Relaxed structures from a DFT study of interstitial H in amorphous In-Ga-Zn oxide (In:Ga:Zn = 3:2:1)

They can include metastable forms and reference structures, such as a clean host or a free molecule. Learned potentials proposed many of the starting structures, and made any amorphous part.

A periodic cell (Ga24HIn36O102Zn12, charge -1), relaxed in r2SCAN:
175
Lattice="12.9878 0 0 0 12.9878 0 0 0 12.9878" pbc="T T T"
O 10.192 11.441 0.105
O 0.654 11.798 0.097
In 0.289 4.414 0.182
O 9.002 9.151 0.406
Ga 10.298 0.292 0.457
O 12.339 9.469 0.747
O 0.663 2.424 0.816
In 2.696 11.945 0.84
O 2.929 5.834 0.937
Ga 0.438 8.03 0.956
O 5.456 0.608 1.142
Ga 4.229 4.492 1.075
In 7.399 1.418 1.176
O 10.61 6.755 1.318
O 7.508 3.53 1.43
O 5.665 5.564 1.444
O 6.607 8.1 1.443
O 0.156 6.229 1.48
O 11.587 4.019 1.552
In 8.664 7.462 1.61
In 5.929 10.115 1.628
Ga 12.491 11.201 1.552
O 9.543 1.42 1.798
Zn 9.324 10.47 1.801
O 11.72 12.971 1.882
O 3.962 10.818 2.022
O 7.615 11.26 2.178
In 11.858 2.113 2.273
In 2.072 2.477 2.332
Ga 11.554 5.634 2.415
O 1.589 8.34 2.356
O 4.032 3.24 2.463
O 2.781 0.449 2.592
In 2.002 6.359 2.833
O 10.963 10.624 2.784
O 0.9 11.001 2.812
Ga 7.323 4.402 3.026
In 4.84 0.67 3.115
O 1.491 4.363 3.128
O 7.767 6.178 3.122
In 5.673 7.113 3.091
O 9.046 8.382 3.46
O 6.928 1.205 3.586
O 0.533 1.741 3.591
Zn 9.059 1.669 3.673
O 5.334 9.251 3.688
Zn 10.831 12.336 3.684
Ga 0.895 9.351 3.844
O 3.892 6.354 3.877
Ga 3.858 10.494 3.861
O 12.402 8.117 3.979
In 1.313 12.726 4.012
O 8.527 3.487 4.123
Zn 4.096 4.363 4.117
In 7.408 11.892 4.141
O 11.074 5.489 4.2
O 5.326 11.88 4.214
O 10.944 2.457 4.251
In 10.714 9.177 4.35
O 6.017 4.295 4.386
O 9.186 12.905 4.529
O 2.63 9.22 4.62
Ga 8.398 7.144 4.75
O 12.352 12.684 4.838
Ga 10.087 4.042 4.928
Zn 1.216 4.455 5.03
O 2.928 11.745 5.045
O 4.607 1.402 5.106
O 1.322 6.429 5.086
O 6.578 7.43 5.188
In 6.574 2.439 5.442
Zn 12.361 6.755 5.363
O 7.586 10.206 5.375
Ga 5.988 9.255 5.533
O 0.251 10.2 5.504
In 12.423 1.742 5.59
O 2.973 3.696 5.586
O 10.485 10.746 5.671
In 3.072 7.436 5.782
Ga 3.061 1.895 5.909
O 8.317 5.603 5.908
O 1.492 0.944 5.955
O 9.55 7.984 6.045
H 4.692 8.335 6.154
Zn 4.63 12.317 6.193
O 0.071 3.647 6.296
Ga 12.039 11.494 6.275
In 6.188 5.636 6.438
Zn 9.207 0.238 6.477
O 8.28 1.937 6.582
In 1.958 10.589 6.603
O 10.332 3.738 6.772
O 5.287 10.504 6.815
O 11.114 0.502 6.895
O 4.113 5.965 6.857
In 9.015 9.835 6.929
O 5.761 3.58 7.057
O 11.547 6.298 7.058
O 5.892 0.196 7.443
Ga 11.902 4.539 7.397
O 2.516 8.784 7.421
In 9.446 6.277 7.527
In 3.654 4.138 7.669
O 0.207 11.693 7.747
O 3.282 1.92 7.767
O 8.729 11.846 7.752
O 3.054 11.949 7.902
Ga 8.902 2.948 8.008
In 1.608 0.465 8.066
Zn 4.26 9.689 8.206
O 12.98 1.776 8.395
O 7.443 9.495 8.391
O 10.626 9.992 8.39
In 6.674 11.536 8.484
O 8.605 4.648 8.648
O 6.21 6.228 8.608
Ga 11.339 0.907 8.658
In 5.267 1.702 8.723
O 2.051 4.186 9.074
O 7.281 2.368 9.233
O 12.131 4.414 9.22
O 9.418 7.481 9.21
Zn 1.808 8.464 9.224
O 10.08 2.082 9.33
Ga 0.557 3.222 9.391
O 0.21 7.43 9.403
Ga 9.674 11.355 9.382
O 4.716 3.676 9.536
In 11.377 8.401 9.52
In 6.745 4.433 9.625
O 3.906 8.452 9.675
O 5.044 10.894 9.717
Ga 12.954 11.368 9.66
O 11.236 12.39 9.699
Ga 5.112 7.085 9.772
Ga 8.066 8.57 9.845
O 1.617 10.324 9.838
In 3.193 11.976 10.204
O 8.073 12.315 10.209
O 1.123 12.886 10.184
O 4.441 0.715 10.384
Zn 12.94 5.908 10.503
O 9.123 9.948 10.705
O 6.532 8.004 10.815
O 12.216 10.052 10.802
In 8.092 1.4 10.899
In 3.169 4.307 10.874
O 4.025 6.186 11.028
O 0.244 2.755 11.127
In 11.016 3.028 11.158
In 4.836 9.634 11.424
O 11.03 7.598 11.521
O 6.489 5.016 11.613
O 9.025 3.207 11.689
O 1.451 5.366 11.689
Zn 1.202 10.026 11.801
O 11.578 4.967 11.869
O 3.163 10.833 12.026
In 0.61 0.881 12.166
O 6.615 2.232 12.207
In 8.136 11.24 12.151
O 11.409 1.255 12.318
In 4.631 1.481 12.345
In 10.785 9.529 12.31
Ga 2.923 6.981 12.423
O 1.471 8.139 12.398
Ga 10.356 6.214 12.512
O 2.7 0.672 12.649
O 3.795 3.415 12.628
O 6.245 10.628 12.616
O 8.473 0.293 12.697
Ga 7.735 4.13 12.662
In 6.16 6.821 12.7
O 4.429 8.082 12.781
O 8.533 5.962 12.897

A periodic cell (Ga24HIn36O102Zn12, charge -1), relaxed in HSE06:
175
Lattice="12.9878 0 0 0 12.9878 0 0 0 12.9878" pbc="T T T"
In 0.253 4.382 0.138
O 10.13 11.44 0.1
O 0.676 11.807 0.134
O 9.052 9.093 0.441
Ga 10.264 0.283 0.466
O 12.357 9.472 0.739
O 0.692 2.417 0.811
In 2.727 11.967 0.829
O 2.931 5.876 0.918
Ga 4.226 4.528 1.049
Ga 0.442 8.015 0.953
In 7.39 1.442 1.127
O 5.458 0.663 1.16
O 10.591 6.676 1.327
O 7.488 3.546 1.427
O 5.651 5.61 1.393
O 0.151 6.208 1.442
O 11.6 3.958 1.533
O 6.637 8.105 1.462
In 8.681 7.436 1.647
In 5.937 10.101 1.619
Ga 12.503 11.192 1.577
O 9.447 1.349 1.797
Zn 9.307 10.464 1.785
O 11.695 12.963 1.889
O 3.974 10.826 2.007
O 7.6 11.237 2.196
In 11.925 2.074 2.261
In 2.094 2.481 2.327
O 4.012 3.292 2.439
Ga 11.585 5.576 2.387
O 1.561 8.303 2.375
O 2.811 0.452 2.6
In 2.005 6.334 2.823
O 10.95 10.617 2.783
O 0.889 10.989 2.845
In 4.863 0.653 3.132
O 1.465 4.357 3.114
Ga 7.364 4.378 3.056
O 7.741 6.168 3.141
In 5.676 7.107 3.075
O 9.05 8.341 3.487
O 0.576 1.709 3.581
O 6.919 1.199 3.666
Zn 9.031 1.652 3.669
O 5.326 9.25 3.673
Zn 10.841 12.321 3.708
Ga 3.859 10.487 3.845
O 3.901 6.341 3.85
Ga 0.897 9.338 3.863
O 12.392 8.143 4.016
In 1.343 12.714 4.014
O 8.619 3.508 4.094
Zn 4.128 4.359 4.122
In 7.414 11.889 4.139
O 10.988 2.383 4.214
O 11.163 5.43 4.176
O 5.336 11.869 4.212
In 10.694 9.172 4.345
O 6.046 4.231 4.386
O 9.187 12.888 4.535
O 2.64 9.211 4.604
Ga 8.354 7.15 4.785
O 12.382 12.658 4.848
Ga 10.199 3.978 4.88
Zn 1.233 4.452 5.025
O 2.938 11.729 5.044
O 4.588 1.376 5.12
O 1.341 6.427 5.082
O 6.535 7.443 5.174
Zn 12.378 6.746 5.355
O 7.591 10.21 5.37
In 6.539 2.411 5.488
Ga 5.986 9.269 5.507
O 0.294 10.184 5.54
In 12.45 1.708 5.582
O 2.979 3.684 5.582
O 10.516 10.722 5.682
In 3.081 7.439 5.771
Ga 3.056 1.893 5.924
O 1.499 0.932 5.964
O 8.235 5.651 5.971
O 9.524 7.989 6.061
O 0.044 3.632 6.25
H 4.677 8.342 6.161
Zn 4.651 12.316 6.183
Ga 12.075 11.459 6.273
Zn 9.222 0.256 6.474
In 6.16 5.65 6.467
O 8.264 1.945 6.593
In 1.99 10.592 6.611
O 10.326 3.747 6.74
O 4.093 5.945 6.831
O 5.294 10.501 6.805
O 11.12 0.547 6.886
In 9.017 9.843 6.926
O 11.529 6.279 7.031
O 5.732 3.587 7.061
Ga 11.901 4.529 7.372
O 2.532 8.791 7.424
O 5.874 0.205 7.472
In 9.446 6.281 7.529
In 3.648 4.135 7.676
O 8.732 11.85 7.736
O 3.273 1.917 7.775
O 0.198 11.701 7.763
O 3.031 11.953 7.919
Ga 8.908 2.968 7.992
In 1.597 0.464 8.072
Zn 4.287 9.672 8.203
O 0.007 1.778 8.406
O 7.457 9.522 8.397
O 10.61 9.991 8.403
In 6.683 11.551 8.476
Ga 11.343 0.929 8.648
O 8.594 4.653 8.644
O 6.161 6.221 8.626
In 5.237 1.705 8.749
O 2.055 4.162 9.079
O 7.251 2.38 9.23
O 12.155 4.429 9.182
O 9.42 7.489 9.207
Zn 1.792 8.488 9.213
O 10.086 2.107 9.322
Ga 0.547 3.225 9.411
O 0.184 7.461 9.408
Ga 9.672 11.367 9.367
O 4.699 3.69 9.543
In 11.362 8.423 9.544
In 6.731 4.435 9.614
O 3.929 8.472 9.694
O 5.052 10.915 9.705
Ga 12.942 11.382 9.67
O 11.224 12.41 9.683
Ga 5.118 7.099 9.814
Ga 8.081 8.589 9.84
O 1.6 10.332 9.861
In 3.19 11.976 10.19
O 8.059 12.332 10.176
O 1.121 12.886 10.199
O 4.422 0.718 10.401
Zn 12.927 5.899 10.464
O 9.117 9.968 10.712
O 6.556 8.014 10.813
O 12.193 10.076 10.814
In 8.053 1.419 10.878
In 3.157 4.354 10.875
O 0.174 2.718 11.12
O 4 6.225 11.059
In 10.977 2.994 11.193
In 4.863 9.678 11.409
O 11.016 7.608 11.532
O 6.5 5.043 11.588
O 8.994 3.199 11.696
O 1.387 5.291 11.65
Zn 1.205 10.045 11.818
O 11.522 4.945 11.855
O 3.187 10.863 12.017
In 8.127 11.284 12.104
In 0.61 0.876 12.174
O 6.585 2.24 12.194
In 4.608 1.511 12.348
In 10.781 9.534 12.327
O 11.402 1.248 12.367
O 1.51 8.156 12.421
Ga 10.337 6.218 12.505
Ga 3.004 7.074 12.473
O 8.459 0.316 12.642
O 3.796 3.446 12.608
O 6.277 10.629 12.617
O 2.696 0.695 12.668
Ga 7.716 4.149 12.659
In 6.23 6.852 12.7
O 4.508 8.141 12.781
O 8.509 5.982 12.896

A periodic cell (Ga24HIn36O102Zn12, charge -1), relaxed in r2SCAN:
175
Lattice="12.9878 0 0 0 12.9878 0 0 0 12.9878" pbc="T T T"
O 10.245 11.421 0.117
O 0.68 11.761 0.118
In 0.233 4.396 0.216
O 9.035 9.167 0.364
Ga 10.307 0.25 0.526
O 0.653 2.406 0.822
O 12.348 9.44 0.766
In 2.733 11.93 0.789
O 2.904 5.774 0.934
Ga 0.46 8.018 0.986
Ga 4.261 4.48 1.077
O 5.478 0.57 1.165
In 7.422 1.424 1.216
O 5.692 5.579 1.345
O 10.595 6.755 1.305
O 7.554 3.542 1.441
O 6.626 8.139 1.36
O 0.161 6.221 1.526
O 11.599 4.021 1.616
In 8.647 7.482 1.575
In 5.949 10.172 1.561
Ga 12.514 11.164 1.589
O 9.614 1.453 1.83
Zn 9.357 10.434 1.818
O 11.745 12.92 1.949
O 3.97 10.845 1.996
O 7.66 11.281 2.143
In 11.856 2.079 2.273
In 2.079 2.461 2.316
Ga 11.543 5.664 2.43
O 1.643 8.316 2.363
O 4.06 3.2 2.456
O 2.797 0.453 2.58
In 2.01 6.326 2.845
O 10.984 10.59 2.81
In 5.651 7.142 2.946
O 0.905 10.95 2.872
Ga 7.358 4.429 3.019
In 4.845 0.725 3.123
O 7.736 6.221 3.121
O 1.602 4.32 3.222
O 8.991 8.442 3.422
O 6.994 1.241 3.525
O 5.37 9.322 3.547
O 0.528 1.713 3.59
Zn 9.113 1.725 3.694
O 3.932 6.323 3.774
Ga 3.872 10.508 3.829
Zn 10.893 12.269 3.791
Ga 0.971 9.288 3.875
O 12.438 8.087 3.966
In 1.335 12.726 3.996
Zn 4.087 4.337 4.09
In 7.45 12.062 4.051
O 8.566 3.555 4.163
O 11.09 5.537 4.217
O 5.364 11.925 4.239
O 10.989 2.469 4.28
O 6.014 4.29 4.312
In 10.714 9.105 4.321
O 9.254 12.962 4.548
O 2.747 9.153 4.639
Ga 8.314 7.205 4.739
Ga 10.183 4.047 4.91
O 12.435 12.614 4.945
O 2.949 11.75 4.994
O 4.699 1.523 5.079
Zn 1.25 4.459 5.102
O 1.391 6.431 5.125
O 6.506 7.646 5.1
Ga 6.156 9.45 5.278
Zn 12.434 6.789 5.406
O 7.663 10.456 5.399
In 6.614 2.6 5.456
In 12.469 1.717 5.617
O 0.373 10.038 5.587
O 10.573 10.711 5.64
O 3.042 3.78 5.718
In 3.239 7.297 5.837
O 1.57 1.002 5.935
Ga 3.148 1.924 5.909
O 8.063 5.765 5.975
O 9.528 8.018 5.988
Zn 4.692 12.189 6.226
O 0.018 3.679 6.291
Ga 12.168 11.307 6.285
In 5.951 5.864 6.384
Zn 9.197 0.286 6.489
O 4.965 10.146 6.476
In 2.16 10.484 6.537
O 8.238 1.987 6.622
O 10.244 3.951 6.785
O 11.045 0.699 6.873
In 9.077 9.88 6.923
O 5.72 3.749 7.072
O 11.553 6.386 7.081
Ga 11.894 4.613 7.402
O 2.653 8.699 7.417
O 5.929 0.041 7.484
In 9.399 6.254 7.479
O 3.4 1.815 7.755
In 3.687 4.026 7.788
O 0.236 11.703 7.753
O 8.851 11.886 7.811
O 3.119 11.906 7.855
In 1.654 0.421 8.027
Ga 8.876 2.981 8.064
O 3.1 6.072 8.217
Zn 4.419 9.586 8.221
O 0.014 1.719 8.348
O 10.746 10 8.336
O 7.482 9.567 8.364
Ga 11.332 0.928 8.635
H 2.212 5.956 8.599
O 5.898 6.227 8.594
O 8.536 4.684 8.685
In 6.844 11.603 8.683
In 5.308 1.59 8.774
O 9.424 7.534 9.121
O 7.271 2.35 9.25
O 2.059 3.868 9.172
O 12.152 4.438 9.204
Zn 1.797 8.502 9.178
O 10.093 2.118 9.347
Ga 0.459 3.134 9.413
O 0.259 7.382 9.395
Ga 9.814 11.342 9.388
Ga 4.42 6.789 9.474
In 11.412 8.362 9.461
O 4.702 3.555 9.631
In 6.65 4.467 9.563
O 5.11 10.818 9.633
Ga 0.014 11.375 9.651
O 11.304 12.428 9.713
O 3.85 8.475 9.761
Ga 8.094 8.61 9.839
O 1.644 10.324 9.815
In 3.243 11.898 10.174
O 1.195 12.875 10.167
O 8.116 12.348 10.273
O 4.561 0.574 10.432
Zn 12.877 5.891 10.543
O 9.221 9.998 10.662
O 12.262 10.029 10.771
O 6.706 8.18 10.944
In 8.073 1.405 10.956
In 3.073 4.161 10.973
O 0.138 2.667 11.134
O 3.884 6.07 11.081
In 10.978 2.961 11.243
In 4.962 9.55 11.376
O 11.044 7.567 11.478
O 6.486 4.995 11.566
O 9.005 3.181 11.734
O 1.352 5.257 11.691
Zn 1.275 9.977 11.781
O 11.52 4.929 11.891
O 3.226 10.775 11.995
In 0.601 0.832 12.174
In 8.198 11.208 12.19
O 6.611 2.233 12.261
In 10.842 9.515 12.282
O 11.412 1.207 12.397
In 4.657 1.422 12.372
O 1.476 8.096 12.416
Ga 10.325 6.211 12.493
Ga 2.953 6.978 12.478
O 2.7 0.661 12.624
In 6.229 6.842 12.559
O 6.245 10.73 12.573
O 3.794 3.335 12.694
Ga 7.691 4.122 12.656
O 8.489 0.279 12.76
O 4.462 8.042 12.764
O 8.51 5.97 12.881

A periodic cell (Ga24HIn36O102Zn12, charge -1), relaxed in HSE06:
175
Lattice="12.9878 0 0 0 12.9878 0 0 0 12.9878" pbc="T T T"
O 10.186 11.419 0.108
O 0.706 11.759 0.148
In 0.201 4.376 0.189
O 9.068 9.12 0.385
Ga 10.288 0.241 0.533
O 0.66 2.406 0.816
O 12.353 9.442 0.769
In 2.761 11.946 0.771
O 2.9 5.8 0.92
Ga 0.457 8.011 0.993
Ga 4.249 4.5 1.061
O 5.467 0.609 1.167
In 7.413 1.443 1.213
O 5.68 5.598 1.299
O 10.578 6.7 1.309
O 7.562 3.552 1.431
O 6.643 8.129 1.371
O 0.151 6.21 1.506
O 11.605 3.985 1.597
In 8.656 7.459 1.593
In 5.963 10.151 1.55
Ga 12.532 11.154 1.614
O 9.612 1.442 1.83
Zn 9.355 10.418 1.804
O 3.985 10.857 1.972
O 11.733 12.894 1.95
O 7.656 11.253 2.146
In 11.86 2.049 2.255
In 2.069 2.459 2.318
O 4.022 3.233 2.435
Ga 11.553 5.621 2.411
O 1.614 8.286 2.391
O 2.816 0.467 2.605
In 2.007 6.301 2.834
O 10.971 10.58 2.819
In 5.659 7.125 2.931
O 0.897 10.94 2.91
Ga 7.39 4.411 3.025
In 4.862 0.721 3.129
O 7.72 6.21 3.131
O 1.565 4.314 3.213
O 8.999 8.405 3.433
O 7.01 1.226 3.494
O 5.37 9.332 3.523
O 0.525 1.679 3.57
Zn 9.111 1.718 3.691
O 3.937 6.31 3.732
Ga 3.881 10.511 3.797
Zn 10.909 12.252 3.817
Ga 0.98 9.28 3.902
O 12.436 8.124 4.026
In 7.469 12.064 4.025
In 1.352 12.721 4.004
Zn 4.109 4.336 4.087
O 8.602 3.563 4.164
O 11.135 5.504 4.199
O 5.393 11.93 4.229
O 11.006 2.444 4.255
O 6.027 4.231 4.268
In 10.694 9.1 4.324
O 2.774 9.148 4.627
O 9.258 12.951 4.554
Ga 8.285 7.212 4.757
Ga 10.23 4.022 4.894
O 2.98 11.751 4.969
O 12.456 12.601 4.969
O 4.725 1.514 5.089
Zn 1.268 4.451 5.104
O 1.411 6.423 5.126
O 6.487 7.672 5.076
Ga 6.156 9.474 5.248
Zn 12.446 6.775 5.407
O 7.665 10.471 5.393
In 6.605 2.634 5.487
In 12.478 1.706 5.597
O 0.451 10.043 5.634
O 3.052 3.762 5.717
O 10.614 10.685 5.661
In 3.258 7.277 5.822
O 1.587 1.003 5.926
Ga 3.169 1.912 5.913
O 8.005 5.811 6.018
O 9.503 8.032 5.997
Zn 4.748 12.199 6.201
O 12.98 3.671 6.255
Ga 12.217 11.273 6.292
In 5.909 5.934 6.432
Zn 9.2 0.303 6.491
O 4.963 10.154 6.461
In 2.267 10.458 6.501
O 8.206 1.994 6.635
O 10.231 3.951 6.767
O 11.026 0.79 6.865
In 9.078 9.894 6.921
O 5.696 3.817 7.053
O 11.527 6.363 7.06
Ga 11.882 4.598 7.383
O 2.69 8.679 7.409
O 5.914 0.038 7.527
In 9.389 6.263 7.481
O 3.412 1.801 7.754
In 3.682 4.005 7.795
O 0.179 11.749 7.79
O 8.858 11.892 7.817
O 3.088 11.896 7.862
In 1.636 0.403 8.013
Ga 8.885 2.988 8.06
Zn 4.46 9.57 8.222
O 3.093 6.036 8.253
O 0.032 1.712 8.355
O 7.488 9.588 8.364
O 10.725 9.988 8.352
Ga 11.341 0.942 8.625
H 2.214 5.905 8.635
O 5.887 6.246 8.622
O 8.526 4.685 8.672
In 6.856 11.612 8.694
In 5.286 1.576 8.817
O 9.42 7.539 9.123
Zn 1.785 8.516 9.146
O 2.073 3.818 9.189
O 12.19 4.445 9.169
O 10.108 2.142 9.338
O 7.246 2.355 9.252
Ga 0.457 3.125 9.426
O 0.23 7.41 9.402
Ga 9.824 11.342 9.383
In 6.644 4.471 9.545
Ga 4.399 6.788 9.49
In 11.395 8.378 9.489
O 4.703 3.56 9.627
O 5.115 10.829 9.627
Ga -0.001 11.39 9.669
O 11.282 12.452 9.715
O 3.864 8.483 9.762
Ga 8.101 8.627 9.835
O 1.62 10.321 9.83
In 3.232 11.886 10.156
O 1.196 12.868 10.184
O 8.083 12.38 10.275
O 4.529 0.572 10.458
Zn 12.866 5.879 10.513
O 9.203 10.027 10.665
O 12.23 10.053 10.784
O 6.72 8.2 10.944
In 8.03 1.422 10.962
In 3.068 4.184 10.972
O 0.083 2.628 11.122
O 3.848 6.091 11.095
In 10.95 2.929 11.265
In 4.981 9.568 11.362
O 6.502 5.018 11.537
O 11.026 7.577 11.489
O 8.984 3.172 11.729
O 1.305 5.195 11.662
Zn 1.282 9.988 11.791
O 11.48 4.911 11.875
O 3.244 10.794 11.98
In 0.602 0.83 12.185
In 8.186 11.25 12.167
O 6.588 2.247 12.264
In 10.834 9.519 12.299
O 11.412 1.196 12.432
In 4.638 1.443 12.382
O 1.499 8.112 12.445
Ga 10.312 6.209 12.487
In 6.267 6.858 12.549
Ga 2.997 7.033 12.508
Ga 7.676 4.131 12.646
O 6.267 10.717 12.575
O 2.689 0.687 12.657
O 3.8 3.359 12.672
O 8.47 0.304 12.759
O 4.508 8.071 12.753
O 8.497 5.977 12.877

A periodic cell (Ga24HIn36O102Zn12, charge -1), relaxed in r2SCAN:
175
Lattice="12.9878 0 0 0 12.9878 0 0 0 12.9878" pbc="T T T"
O 10.244 11.439 0.145
In 0.255 4.403 0.216
O 0.635 11.863 0.195
O 9.02 9.195 0.38
Ga 10.258 0.26 0.574
O 0.694 2.412 0.816
O 12.357 9.457 0.787
In 2.694 11.885 0.782
O 2.923 5.766 0.926
Ga 0.482 8.044 0.981
Ga 4.27 4.469 1.09
O 5.498 0.574 1.196
In 7.418 1.424 1.222
O 5.702 5.572 1.342
O 10.58 6.76 1.326
O 6.61 8.143 1.35
O 7.576 3.548 1.461
O 0.171 6.244 1.482
O 11.595 4.014 1.596
In 8.628 7.491 1.56
In 5.95 10.181 1.564
Ga 12.494 11.189 1.609
Zn 9.341 10.466 1.826
O 9.497 1.402 1.893
O 3.967 10.831 1.998
O 11.699 12.947 2.01
In 11.904 2.075 2.241
O 7.644 11.304 2.156
In 2.102 2.461 2.327
Ga 11.591 5.673 2.396
O 1.671 8.314 2.357
O 4.06 3.22 2.493
O 2.799 0.44 2.564
In 2.033 6.32 2.833
O 10.969 10.617 2.819
In 5.605 7.147 2.918
O 0.898 10.943 2.879
Ga 7.385 4.43 3.034
In 4.835 0.67 3.138
O 1.487 4.331 3.124
O 7.681 6.257 3.159
O 8.993 8.469 3.413
O 6.975 1.26 3.643
O 0.555 1.701 3.597
O 5.387 9.287 3.563
Zn 9.068 1.784 3.765
O 3.943 6.287 3.794
Ga 3.872 10.475 3.83
Zn 10.872 12.309 3.801
O 12.459 8.103 3.944
Ga 1.003 9.285 3.877
In 1.333 12.715 3.993
Zn 4.167 4.333 4.129
In 7.463 12.06 4.078
O 11.02 2.405 4.247
O 8.698 3.723 4.194
O 11.24 5.543 4.196
O 5.379 11.88 4.236
O 6.083 4.179 4.33
In 10.736 9.108 4.285
O 2.76 9.138 4.649
O 9.248 12.981 4.582
Ga 8.257 7.293 4.709
Ga 10.403 4.032 4.864
Zn 1.227 4.423 5.015
O 2.952 11.745 4.976
O 12.424 12.581 4.961
O 4.626 1.409 5.115
O 1.397 6.401 5.094
O 6.516 7.664 5.242
Ga 6.137 9.468 5.314
Zn 12.476 6.813 5.394
O 7.68 10.429 5.398
In 6.493 2.469 5.536
H 8.15 4.832 5.517
In 12.475 1.67 5.634
O 0.393 10.01 5.609
O 3.01 3.756 5.658
O 10.575 10.643 5.661
Ga 3.092 1.922 5.912
O 1.54 0.968 5.951
O 7.993 5.697 5.956
In 3.163 7.206 5.963
O 9.457 7.927 6.019
O 12.976 3.671 6.225
Zn 4.669 12.238 6.223
Ga 12.175 11.26 6.289
Zn 9.171 0.303 6.514
In 5.79 5.895 6.468
O 4.977 10.202 6.513
In 2.183 10.5 6.539
O 8.254 2.041 6.606
O 10.267 4.072 6.742
O 11.004 0.76 6.885
In 9.069 9.853 6.942
O 5.65 3.727 7.072
O 11.615 6.43 7.079
Ga 11.957 4.65 7.383
O 2.669 8.712 7.399
O 5.942 0.102 7.466
In 9.474 6.232 7.482
O 3.368 1.831 7.748
In 3.57 4.055 7.802
O 0.203 11.731 7.756
O 3.12 11.938 7.846
O 8.834 11.884 7.802
O 3.172 6.073 8.022
In 1.643 0.432 8.054
Ga 8.851 2.969 8.104
Zn 4.43 9.573 8.234
O 12.985 1.725 8.347
O 7.475 9.582 8.38
O 10.736 10.012 8.356
Ga 11.321 0.938 8.647
O 8.53 4.702 8.643
O 5.966 6.292 8.617
In 6.816 11.623 8.669
In 5.279 1.641 8.77
O 9.417 7.543 9.103
Zn 1.806 8.415 9.116
O 12.19 4.464 9.18
O 7.275 2.376 9.252
O 2.078 3.721 9.257
Ga 4.315 6.726 9.34
O 10.093 2.14 9.367
Ga 0.433 3.118 9.445
O 0.216 7.427 9.441
Ga 9.789 11.364 9.392
In 11.388 8.386 9.502
O 4.716 3.579 9.621
In 6.643 4.508 9.562
O 5.098 10.826 9.641
Ga 0.01 11.372 9.643
O 3.861 8.446 9.738
O 1.644 10.297 9.718
O 11.286 12.44 9.729
Ga 8.092 8.614 9.844
In 3.236 11.9 10.178
O 1.185 12.86 10.179
O 8.095 12.353 10.26
O 4.571 0.577 10.419
Zn 12.953 5.874 10.5
O 9.229 10.013 10.67
O 12.294 10.051 10.81
In 8.044 1.408 10.962
In 3.113 4.145 10.985
O 3.9 6.062 11.032
O 6.744 8.222 10.997
O 0.076 2.64 11.151
In 10.953 2.965 11.311
In 4.95 9.523 11.362
O 10.987 7.613 11.503
O 6.49 4.992 11.575
Zn 1.306 9.847 11.636
O 8.978 3.188 11.74
O 1.382 5.244 11.692
O 11.534 4.951 11.885
O 3.165 10.727 11.974
In 0.6 0.835 12.203
In 8.174 11.201 12.182
O 6.597 2.23 12.281
In 10.845 9.549 12.312
In 4.658 1.396 12.381
Ga 2.946 6.932 12.433
O 1.469 8.053 12.397
O 11.395 1.27 12.536
Ga 10.337 6.223 12.503
In 6.201 6.84 12.537
O 2.723 0.608 12.593
O 6.21 10.745 12.571
O 8.475 0.271 12.742
O 3.797 3.31 12.723
Ga 7.692 4.142 12.68
O 4.437 8.023 12.752
O 8.516 5.972 12.894
